Relaxed structures from a DFT study of an ordered monolayer of the carboxylic acid C19H38O2 (R-COOH → RCOO* + ½ H2, R = octadecyl) on bare Cu(111)

They can include metastable forms, forms that only their symmetry keeps from distorting, and reference structures, such as a clean host or a free molecule. Many lattices were held, and may come from another functional. Learned potentials proposed many of the starting structures, and made any amorphous part.

A slab (38 C, 28 Cu, 74 H and 4 O atoms), relaxed in rev-vdW-DF2 with the first 14 atoms held:
144
Lattice="-6.2938 6.5407 0 -3.7763 -2.1802 0 0 0 48" pbc="T T F"
Cu -3.776 -0.727 1
Cu -1.259 -0.727 1
Cu -5.035 1.453 1
Cu -2.518 1.453 1
Cu -8.811 3.634 1
Cu -6.294 3.634 1
Cu -3.776 3.634 1
Cu -2.518 -1.453 3.055
Cu -6.294 0.727 3.055
Cu -3.776 0.727 3.055
Cu -1.259 0.727 3.055
Cu -7.553 2.907 3.055
Cu -5.035 2.907 3.055
Cu -6.294 5.087 3.055
Cu -5.043 -0.011 5.137
Cu -2.521 0.017 5.135
Cu -10.047 4.34 5.127
Cu -7.548 4.332 5.139
Cu -6.309 2.181 5.182
Cu -3.762 2.185 5.155
Cu -5.033 4.349 5.236
Cu -5.008 1.421 7.148
Cu -7.547 5.814 7.106
Cu -3.769 -0.729 7.167
Cu -2.479 1.4 7.32
Cu -8.833 3.648 7.287
Cu -6.313 3.601 7.293
Cu -3.773 3.572 7.294
O -6.491 3.961 9.241
O -8.707 4.424 9.153
O -2.143 1.65 9.31
O -3.695 3.3 9.25
C -7.562 4.432 9.74
C -2.765 2.638 9.828
H -0.884 -0.364 10.815
H -5.666 1.97 10.941
C -7.465 5.137 11.076
C -6.134 0.994 11.179
H -4.279 -0.074 11.493
H -5.483 4.413 11.499
H -8.471 5.191 11.524
H -7.062 1.249 11.722
C -6.442 4.53 12.037
C -5.2 0.168 12.054
H -1.896 1.384 12.318
H -6.77 3.514 12.32
H -4.371 1.906 13.032
H -9.603 4.167 13.042
C -4.87 0.961 13.322
C -6.238 5.356 13.306
H -5.817 1.267 13.809
H -4.355 4.422 13.831
H -7.218 5.555 13.784
H -3.054 -0.082 13.882
C -5.318 4.672 14.32
C -4.006 0.237 14.351
H -5.762 3.704 14.622
H -4.512 -0.692 14.678
H -3.182 2.031 15.233
H -8.329 4.282 15.262
C -3.706 1.115 15.566
C -8.82 3.337 15.563
H -4.663 1.463 16.006
H -6.007 5.815 16.023
H -1.925 0.068 16.213
H -7.004 2.311 16.153
C -2.88 0.424 16.649
C -7.96 2.633 16.614
H -4.688 3.883 16.942
H -3.409 -0.484 16.996
H -5.821 0.052 17.496
H -7.138 4.427 17.5
C -2.582 1.329 17.844
C -7.664 3.511 17.831
H -3.537 1.696 18.271
H -8.62 3.858 18.27
H -0.814 0.276 18.515
H -5.885 2.456 18.476
C -1.769 0.644 18.942
C -6.838 2.816 18.913
H -2.307 -0.258 19.292
H -7.37 1.909 19.26
H -4.708 0.274 19.782
H -6.001 4.624 19.76
C -5.248 -0.627 20.133
C -6.535 3.719 20.11
H -7.489 4.085 20.541
H -2.426 1.925 20.557
H -3.481 -1.679 20.81
H -4.762 2.671 20.777
C -4.437 -1.309 21.234
C -5.716 3.038 21.205
H -1.201 -0.03 21.585
H -6.251 2.136 21.56
H -4.876 4.851 22.039
H -3.596 0.5 22.075
C -4.142 -0.397 22.424
C -5.417 3.953 22.393
H -5.098 -0.022 22.841
H -6.372 4.327 22.814
H -3.652 2.906 23.085
H -8.676 5.09 23.12
C -3.342 -1.08 23.534
C -4.61 3.276 23.501
H -3.886 -1.979 23.88
H -5.151 2.376 23.853
H -7.561 2.914 24.338
H -2.517 0.735 24.379
C -3.061 -0.166 24.726
C -4.325 4.194 24.689
H -4.022 0.205 25.136
H -5.285 4.564 25.102
H -6.337 0.977 25.397
H -7.593 5.334 25.436
C -2.265 -0.842 25.841
C -3.525 3.523 25.805
H -4.064 2.62 26.152
H -9.101 4.795 26.183
H -6.49 3.164 26.649
H -1.458 0.977 26.696
C -2.002 0.074 27.036
C -7.032 2.263 26.995
H -2.97 0.44 27.433
H -7.999 2.631 27.394
H -5.268 1.246 27.731
H -6.534 5.594 27.777
C -6.245 1.595 28.122
C -1.218 -0.597 28.164
H -3.002 2.863 28.452
H -8.048 5.033 28.493
H -4.232 -0.951 29.032
H -5.48 3.422 28.987
C -6.011 2.511 29.323
C -0.988 0.32 29.366
H -1.968 0.668 29.746
H -6.989 2.858 29.707
H -4.235 1.511 30.105
H -9.289 3.672 30.155
C -5.228 1.845 30.453
C -6.504 6.193 30.5
H -5.758 0.957 30.835
H -7.041 5.31 30.884
H -3.828 -1.836 31.343
H -5.071 2.534 31.298

A slab (38 C, 28 Cu, 74 H and 4 O atoms), relaxed in rev-vdW-DF2 with the first 14 atoms held:
144
Lattice="-6.2938 6.5407 0 -3.7763 -2.1802 0 0 0 48" pbc="T T F"
Cu -3.776 -0.727 1
Cu -1.259 -0.727 1
Cu -5.035 1.453 1
Cu -2.518 1.453 1
Cu -8.811 3.634 1
Cu -6.294 3.634 1
Cu -3.776 3.634 1
Cu -2.518 -1.453 3.055
Cu -6.294 0.727 3.055
Cu -3.776 0.727 3.055
Cu -1.259 0.727 3.055
Cu -7.553 2.907 3.055
Cu -5.035 2.907 3.055
Cu -6.294 5.087 3.055
Cu -2.515 0.015 5.103
Cu -7.557 4.347 5.135
Cu -6.276 6.521 5.133
Cu -5.053 0.012 5.152
Cu -6.289 2.152 5.2
Cu -3.786 2.188 5.222
Cu -5.01 4.356 5.161
Cu -3.765 -0.739 7.096
Cu -6.292 3.649 7.148
Cu -2.492 1.433 7.23
Cu -7.544 5.805 7.164
Cu -5.034 1.449 7.344
Cu -8.838 3.658 7.287
Cu -3.801 3.651 7.343
O -2.499 0.704 9.084
O -4.724 1.08 9.303
O -7.569 1.779 9.324
O -8.547 3.823 9.257
C -3.612 0.643 9.731
C -7.832 2.921 9.824
H -3.661 -1.176 10.732
C -3.56 -0.114 11.038
H -6.175 2.872 11.134
C -7.204 3.268 11.159
H -7.16 4.367 11.234
H -2.54 -0.022 11.447
H -5.619 0.178 11.641
C -4.611 0.223 12.092
H -4.229 3.774 12.278
H -4.471 1.263 12.446
C -7.946 2.695 12.373
H -5.209 5.252 12.387
H -0.889 0.401 12.899
C -4.489 -0.748 13.268
H -3.442 -0.744 13.633
H -6.204 2.68 13.644
C -7.241 3.064 13.678
H -7.153 4.166 13.748
H -2.696 1.717 14.11
C -1.641 1.703 14.452
H -4.313 3.62 14.827
H -5.214 0.533 14.859
C -7.932 2.53 14.932
H -5.166 5.156 15.02
H -1.711 -0.343 15.147
C -1.467 0.658 15.555
H -4.172 -1.569 15.837
H -6.126 2.355 16.101
C -7.137 2.795 16.211
H -6.976 3.884 16.332
H -3.37 0.978 16.551
C -2.296 0.899 16.817
H -2.018 1.874 17.263
H -4.23 3.333 17.309
H -2.428 -1.178 17.405
C -7.789 2.226 17.47
H -4.996 4.891 17.634
C -2.104 -0.215 17.848
H -1.021 -0.331 18.056
H -5.93 1.929 18.527
C -6.926 2.376 18.722
H -6.738 3.449 18.919
H -3.923 0.161 18.969
C -2.844 0.001 19.168
H -2.479 0.932 19.648
H -3.952 2.834 19.746
H -9.358 4.447 19.653
C -3.753 3.9 19.963
C -2.672 -1.174 20.131
H -4.741 4.351 20.179
H -7.884 5.183 20.291
H -5.634 1.426 20.964
C -6.641 1.822 21.203
H -4.428 -0.764 21.336
C -3.351 -0.982 21.486
H -6.488 2.889 21.461
H -6.167 5.638 21.906
H -2.926 -0.09 21.987
H -3.569 2.192 22.151
C -3.422 3.257 22.416
C -9.496 4.343 22.401
H -8.419 4.108 22.522
H -4.429 3.647 22.658
H -5.297 0.788 23.409
H -1.134 0.407 23.664
C -6.307 1.169 23.655
C -3.836 -2.019 23.78
H -6.166 2.234 23.928
H -6.679 4.598 24.167
H -3.375 -1.146 24.284
H -3.248 1.529 24.586
C -6.207 5.467 24.669
H -5.133 5.213 24.766
C -3.079 2.589 24.863
H -4.078 2.99 25.124
H -4.967 0.016 25.843
H -1.594 -0.649 25.967
C -5.945 0.472 26.09
C -6.814 5.634 26.061
H -5.729 1.53 26.332
H -7.136 3.526 26.427
H -6.338 6.498 26.566
C -6.665 4.39 26.937
H -5.589 4.138 27.029
H -3.006 0.917 27.084
C -2.752 1.967 27.324
H -3.713 2.452 27.589
H -8.35 4.763 28.246
H -4.656 -0.711 28.285
C -7.268 4.539 28.334
C -5.596 -0.179 28.534
H -5.302 0.867 28.738
H -7.506 2.419 28.68
H -6.817 5.415 28.84
C -7.077 3.295 29.204
H -5.994 3.089 29.304
H -2.71 0.343 29.602
C -2.423 1.393 29.798
H -3.365 1.923 30.045
H -8.789 3.614 30.52
C -7.704 3.422 30.591
H -4.31 -1.234 30.743
C -1.485 1.449 31.003
H -4.996 0.322 31.205
H -7.566 2.504 31.185
H -7.256 4.258 31.155
H -2.301 -0.249 32.108
C -2.066 0.816 32.267
H -3 1.319 32.57
H -1.362 0.883 33.111

A slab (19 C, 16 Cu, 37 H and 2 O atoms), relaxed in rev-vdW-DF2 with the first 8 atoms held:
74
Lattice="-2.5175 4.3604 0 -3.7763 -2.1802 0 0 0 48" pbc="T T F"
Cu -3.776 -0.727 1
Cu -1.259 -0.727 1
Cu -5.035 1.453 1
Cu -2.518 1.453 1
Cu -2.517 -1.454 3.055
Cu -3.776 0.727 3.055
Cu -1.259 0.727 3.055
Cu -2.517 2.907 3.055
Cu -4.998 0.011 5.137
Cu -3.755 2.207 5.117
Cu -3.778 -2.153 5.177
Cu -2.501 -0.004 5.154
Cu -4.998 1.478 7.147
Cu -2.478 1.481 7.136
Cu -3.757 -0.678 7.315
Cu -3.733 3.631 7.265
O -3.862 3.436 9.231
O -3.549 -0.386 9.295
C -2.42 -0.611 9.848
H -1.963 1.67 11.146
C -2.316 -0.464 11.348
H -3.834 3.552 11.647
H -3.595 1.251 11.693
H -3.067 -1.121 11.822
C -2.529 0.987 11.808
H -5.682 1.144 13.13
H -0.989 0.947 13.319
C -2.071 1.172 13.255
C -2.321 2.566 13.825
H -2.569 0.42 13.9
H -3.41 2.757 13.872
H -2.945 -1.61 15.104
H -4.389 0.452 15.149
C -1.708 2.772 15.21
C -5.788 1.961 15.812
H -0.589 -0.097 15.916
H -2.072 1.981 15.896
H -4.019 2.112 17.048
H -2.673 -0.004 17.068
C -5.117 2.197 17.164
C -2.939 -0.809 17.782
H -4.034 -0.734 17.924
H -5.407 1.391 17.866
H -1.138 -0.619 18.965
H -2.332 1.605 19.031
C -2.234 -0.555 19.113
C -2.582 0.792 19.741
H -2.487 -1.366 19.823
H -3.677 0.856 19.894
H -0.774 0.985 20.914
H -1.972 3.205 21.002
C -1.869 1.044 21.068
C -2.22 2.386 21.706
H -2.114 0.227 21.776
H -3.315 2.445 21.86
H -4.19 0.383 22.886
C -5.285 0.447 23.036
H -5.365 2.61 22.989
C -5.631 1.786 23.682
H -1.761 1.807 23.738
H -2.951 4.035 23.821
H -3.839 1.927 24.888
H -2.448 -0.191 25.014
C -4.935 2.005 25.024
C -2.754 -1.019 25.684
H -5.209 1.18 25.712
H -3.851 -0.927 25.791
H -3.515 3.413 26.94
C -2.093 -0.838 27.05
H -2.084 1.344 27.064
C -2.411 0.506 27.703
H -4.931 2.701 27.718
H -3.494 0.623 27.868
H -1.908 0.612 28.677

A slab (19 C, 16 Cu, 37 H and 2 O atoms), relaxed in rev-vdW-DF2 with the first 8 atoms held:
74
Lattice="5.035 0 0 2.5175 4.3604 0 0 0 48" pbc="T T F"
Cu 2.518 1.453 1
Cu 5.035 1.453 1
Cu 3.776 3.634 1
Cu 6.294 3.634 1
Cu 1.259 0.727 3.055
Cu 3.776 0.727 3.055
Cu 2.518 2.907 3.055
Cu 5.035 2.907 3.055
Cu 1.263 2.188 5.105
Cu 3.781 2.199 5.126
Cu 5.033 4.35 5.143
Cu 2.518 4.35 5.171
Cu 2.544 1.466 7.128
Cu 5.04 1.469 7.141
Cu 6.29 3.646 7.247
Cu 3.766 3.677 7.29
O 6.011 2.791 9.072
O 3.903 3.577 9.311
C 4.936 2.979 9.753
H 4.262 1.469 11.046
H 1.74 1.376 11.058
C 4.878 2.386 11.144
C 1.197 2.038 11.754
H 1.81 2.956 11.842
H 4.296 3.069 11.786
H 0.453 0.444 13.011
H 2.984 0.384 13.084
C 1.056 1.368 13.12
C 2.394 1.022 13.77
H 5.512 2.021 13.802
H 2.988 1.949 13.901
H 4.175 3.751 14.985
C 2.249 0.318 15.118
H 6.7 3.707 15.084
H 1.655 0.954 15.804
C 6.102 4.335 15.773
H 4.172 0.903 15.917
H 5.368 2.687 16.969
H 2.856 2.651 17.079
C 5.954 3.616 17.114
C 2.255 3.272 17.77
H 5.356 4.242 17.803
H 2.839 4.202 17.921
H 1.522 1.616 18.955
H 4.044 1.583 19.073
C 2.105 2.546 19.106
C 3.44 2.202 19.765
H 6.538 3.166 19.797
H 4.022 3.133 19.919
H 2.705 0.544 20.946
H 5.226 0.509 21.072
C 3.288 1.474 21.099
C 4.621 1.129 21.761
H 2.684 2.094 21.79
H 5.204 2.059 21.916
H 6.397 3.834 22.942
C 4.464 0.403 23.096
H 3.883 3.793 23.082
C 0.759 0.058 23.765
H 3.858 1.025 23.783
H 1.343 0.988 23.917
H 2.529 2.77 24.951
H 5.044 2.726 25.118
C 3.111 3.701 25.104
C 4.434 3.364 25.787
H 7.533 4.327 25.781
H 5.02 4.293 25.928
H 3.68 1.735 26.991
C 4.262 2.665 27.137
H 1.18 1.693 27.18
C 5.59 2.341 27.817
H 3.65 3.304 27.8
H 6.167 3.259 28.018
H 5.44 1.823 28.778

A slab (19 C, 16 Cu, 37 H and 2 O atoms), relaxed in rev-vdW-DF2 with the first 8 atoms held:
74
Lattice="-2.5175 4.3604 0 -3.7763 -2.1802 0 0 0 48" pbc="T T F"
Cu -3.776 -0.727 1
Cu -1.259 -0.727 1
Cu -5.035 1.453 1
Cu -2.518 1.453 1
Cu -2.517 -1.454 3.055
Cu -3.776 0.727 3.055
Cu -1.259 0.727 3.055
Cu -2.517 2.907 3.055
Cu -5.01 -0.001 5.141
Cu -2.511 0.012 5.145
Cu -3.768 2.174 5.143
Cu -6.262 2.196 5.153
Cu -1.242 -0.718 7.14
Cu -4.997 1.441 7.245
Cu -2.495 1.461 7.182
Cu -3.703 -0.738 7.288
O -1.9 2.761 9.021
O -3.809 -0.655 9.327
C -4.897 -0.15 9.747
H -3.493 2.695 11.034
H -1.98 0.666 11.082
C -1.58 1.698 11.148
C -2.632 2.641 11.726
H -4.465 -0.55 11.795
H -2.216 3.665 11.772
H -3.555 1.197 13.05
H -2.446 -1.059 13.058
C -3.101 2.205 13.114
C -4.102 3.171 13.744
H -1.12 -0.189 13.839
H -2.228 2.096 13.788
H -5.097 1.725 15.012
H -3.929 -0.499 15.068
C -4.612 2.715 15.111
C -3.073 -0.664 15.753
H -3.75 2.56 15.791
H -2.584 0.323 15.865
H -0.317 0.068 16.999
C -3.599 -1.127 17.112
H -1.649 2.212 17.067
H -2.745 -1.298 17.796
C -4.573 -0.142 17.755
H -4.078 0.841 17.872
H -1.825 0.588 18.991
C -1.329 1.571 19.109
H -3.154 2.733 19.065
H -4.254 -0.784 19.796
C -2.303 2.555 19.754
H -5.583 1.358 19.876
H -3.334 1.102 20.983
H -2.147 -1.116 21.071
C -2.837 2.084 21.106
H -1.986 1.905 21.792
C -3.811 3.066 21.755
H -0.797 -0.311 21.877
H -4.831 1.608 22.986
H -3.653 -0.617 23.086
C -4.338 2.592 23.108
C -2.794 -0.792 23.765
H -3.483 2.414 23.791
H -2.302 0.193 23.885
H -2.538 4.282 25
C -3.309 -1.273 25.121
H -1.377 2.039 25.125
C -4.282 -0.304 25.79
H -4.964 2.913 25.795
H -3.799 0.687 25.897
H -1.472 0.407 27.045
C -0.995 1.399 27.157
H -2.859 2.531 27.181
H -3.899 -0.938 27.819
C -1.973 2.367 27.818
H -5.281 1.17 27.987
H -2.326 1.989 28.791

A slab (19 C, 20 Cu, 37 H and 2 O atoms), relaxed in rev-vdW-DF2 with the first 10 atoms held:
78
Lattice="-5.035 4.3604 0 -3.7763 -2.1802 0 0 0 48" pbc="T T F"
Cu -3.776 -0.727 1
Cu -1.259 -0.727 1
Cu -7.552 1.453 1
Cu -5.035 1.453 1
Cu -2.518 1.453 1
Cu -2.518 -1.453 3.055
Cu -6.294 0.727 3.055
Cu -3.776 0.727 3.055
Cu -1.259 0.727 3.055
Cu -5.035 2.907 3.055
Cu -6.285 2.151 5.122
Cu -5.037 4.338 5.112
Cu -5.059 -0.018 5.177
Cu -2.522 -0.007 5.158
Cu -3.78 2.129 5.188
Cu -7.572 1.455 7.142
Cu -3.771 -0.779 7.189
Cu -6.286 3.61 7.185
Cu -5.041 1.425 7.282
Cu -2.506 1.386 7.344
O -5.704 1.626 9.167
O -2.618 1.655 9.333
C -6.287 0.663 9.785
H -3.063 -1.681 10.459
C -6.924 0.982 11.122
H -6.509 3.111 11.091
C -7.371 2.44 11.26
H -3.994 2.469 11.254
H -6.191 0.73 11.912
H -4.051 0.118 12.004
C -2.961 -1.639 12.625
H -2.46 0.463 12.678
C -3.355 -0.176 12.814
H -5.11 4.259 12.767
H -7.287 2.429 13.425
H -5.053 1.901 13.612
C -3.985 0.103 14.179
H -4.889 -0.527 14.303
H -3.452 2.198 14.289
C -4.355 1.567 14.405
H -3.288 -0.223 14.976
H -6.071 3.614 15.208
C -4.983 1.831 15.774
H -5.881 1.194 15.897
H -8.243 1.75 15.872
C -5.364 3.293 15.999
H -4.28 1.508 16.568
H -2.046 0.973 16.805
C -5.983 3.556 17.371
H -4.215 -0.883 17.458
H -6.878 2.916 17.501
C -1.333 0.658 17.593
H -5.275 3.24 18.162
H -6.823 0.521 18.41
C -1.944 0.923 18.968
H -2.838 0.283 19.104
H -5.211 0.845 19.052
C -6.104 0.205 19.192
H -1.23 0.608 19.754
H -7.82 2.244 20.039
C -6.704 0.467 20.573
H -3.819 2.006 20.715
H -6.198 2.57 20.653
C -7.087 1.927 20.807
H -5.982 0.15 21.351
H -3.773 -0.408 21.703
C -7.662 2.183 22.2
H -2.137 -0.07 22.272
C -3.015 -0.721 22.448
H -4.771 3.716 22.357
H -6.924 1.869 22.964
H -4.71 1.312 23.371
C -3.556 -0.474 23.857
H -4.428 -1.132 24.031
H -3.082 1.653 23.987
C -3.95 0.982 24.099
H -2.792 -0.782 24.596
H -4.364 1.133 25.108

A slab (19 C, 20 Cu, 37 H and 2 O atoms), relaxed in rev-vdW-DF2 with the first 10 atoms held:
78
Lattice="-5.035 4.3604 0 -3.7763 -2.1802 0 0 0 48" pbc="T T F"
Cu -3.776 -0.727 1
Cu -1.259 -0.727 1
Cu -7.552 1.453 1
Cu -5.035 1.453 1
Cu -2.518 1.453 1
Cu -2.518 -1.453 3.055
Cu -6.294 0.727 3.055
Cu -3.776 0.727 3.055
Cu -1.259 0.727 3.055
Cu -5.035 2.907 3.055
Cu -5.021 -0.035 5.133
Cu -6.298 2.169 5.144
Cu -3.78 2.155 5.108
Cu -2.519 -0.051 5.161
Cu -5.061 4.34 5.195
Cu -2.527 1.441 7.139
Cu -7.537 1.386 7.187
Cu -5.032 1.414 7.18
Cu -3.783 -0.771 7.281
Cu -6.283 3.555 7.329
O -3.628 -0.184 9.184
O -1.409 -0.625 9.323
C -2.501 -0.165 9.796
H -3.324 2.384 10.522
H -4.513 1.22 11.107
C -2.472 0.497 11.158
H -1.447 0.866 11.325
C -3.502 1.619 11.304
H -2.65 -0.287 11.919
H -8.196 1.923 12.069
C -3.453 2.272 12.682
H -5.524 2.891 12.714
H -6.23 0.538 12.849
C -4.525 3.344 12.868
H -3.571 1.498 13.465
H -4.223 -0.701 13.673
C -8.245 1.832 14.241
H -1.515 0.238 14.328
H -7.249 2.297 14.383
C -4.295 -1.477 14.46
H -4.548 3.237 15.028
H -5.223 1.02 15.261
C -4.223 -0.811 15.833
H -2.524 1.969 15.921
H -3.224 -0.352 15.967
C -5.301 0.248 16.052
H -4.303 -1.585 16.622
H -6.219 2.751 16.847
C -5.227 0.918 17.423
H -7.302 1.523 17.502
H -4.226 1.375 17.556
C -6.302 1.98 17.637
H -5.308 0.147 18.214
H -2.189 0.124 18.437
C -6.232 2.649 19.009
H -3.274 -1.109 19.082
H -5.233 3.107 19.146
C -2.275 -0.651 19.224
H -6.315 1.877 19.799
H -3.192 1.857 20.051
C -2.209 0.009 20.6
H -1.21 0.464 20.742
H -4.285 0.617 20.668
C -3.286 1.069 20.823
H -2.295 -0.77 21.383
H -4.19 3.573 21.7
C -3.225 1.704 22.212
H -5.297 2.328 22.282
H -6 -0.029 22.367
C -4.295 2.767 22.453
H -3.321 0.912 22.98
H -3.955 -1.286 23.357
C -4.236 3.37 23.857
H -1.28 -0.341 23.995
H -7.006 1.619 24.024
C -0.266 0.079 24.095
H -4.346 2.56 24.602
H -3.96 -1.656 25.099

A slab (19 C, 20 Cu, 37 H and 2 O atoms), relaxed in rev-vdW-DF2 with the first 10 atoms held:
78
Lattice="-5.035 4.3604 0 -3.7763 -2.1802 0 0 0 48" pbc="T T F"
Cu -3.776 -0.727 1
Cu -1.259 -0.727 1
Cu -7.552 1.453 1
Cu -5.035 1.453 1
Cu -2.518 1.453 1
Cu -2.518 -1.453 3.055
Cu -6.294 0.727 3.055
Cu -3.776 0.727 3.055
Cu -1.259 0.727 3.055
Cu -5.035 2.907 3.055
Cu -5.024 -0.039 5.131
Cu -6.297 2.167 5.144
Cu -3.778 2.155 5.11
Cu -2.527 -0.056 5.192
Cu -5.057 4.343 5.174
Cu -7.544 1.393 7.177
Cu -5.026 1.414 7.177
Cu -2.538 1.443 7.158
Cu -3.794 -0.755 7.33
Cu -6.282 3.56 7.29
O -4.285 -0.719 9.286
O -6.198 3.652 9.269
C -1.019 0.425 9.839
H -2.576 1.055 11.068
C -1.584 0.586 11.236
H -7.256 2.895 11.357
H -4.755 -0.851 11.782
H -4.768 2.883 11.761
C -1.75 -0.717 12.016
C -5.48 3.086 12.586
H -6.069 1.01 12.737
H -2.452 -0.541 12.851
H -5.004 3.855 13.224
H -3.623 1.197 13.422
C -5.698 1.812 13.404
C -4.45 1.332 14.144
H -6.507 1.987 14.141
H -4.956 -0.773 14.226
H -4.111 2.126 14.838
C -4.665 0.035 14.926
H -2.569 -0.501 15.057
H -5.527 0.158 15.611
C -3.443 -0.41 15.73
H -5.189 4.022 15.741
C -3.648 -1.732 16.47
H -3.173 0.381 16.457
H -6.595 2.068 16.562
H -0.735 0.54 17.158
C -7.453 2.172 17.254
H -4.189 2.25 17.289
H -7.161 2.962 17.973
C -3.884 3.038 18.006
H -5.577 0.276 18.072
H -4.735 3.145 18.706
C -6.424 0.394 18.776
H -3.174 0.475 18.839
H -6.114 1.188 19.483
C -2.858 1.269 19.543
H -0.781 0.668 19.598
H -3.702 1.392 20.249
C -1.62 0.806 20.308
H -7.21 3.078 20.409
H -5.071 -0.572 20.999
C -1.835 -0.485 21.097
H -4.801 3.249 21.123
H -2.663 -0.341 21.818
C -5.625 3.403 21.846
H -6.194 1.32 21.972
H -5.279 4.204 22.525
H -3.77 1.518 22.648
C -5.841 2.121 22.648
C -4.586 1.649 23.381
H -6.657 2.279 23.379
H -5.114 -0.466 23.503
H -4.246 2.446 24.066
C -4.781 0.352 24.163
H -3.847 0.031 24.649
H -5.545 0.47 24.948
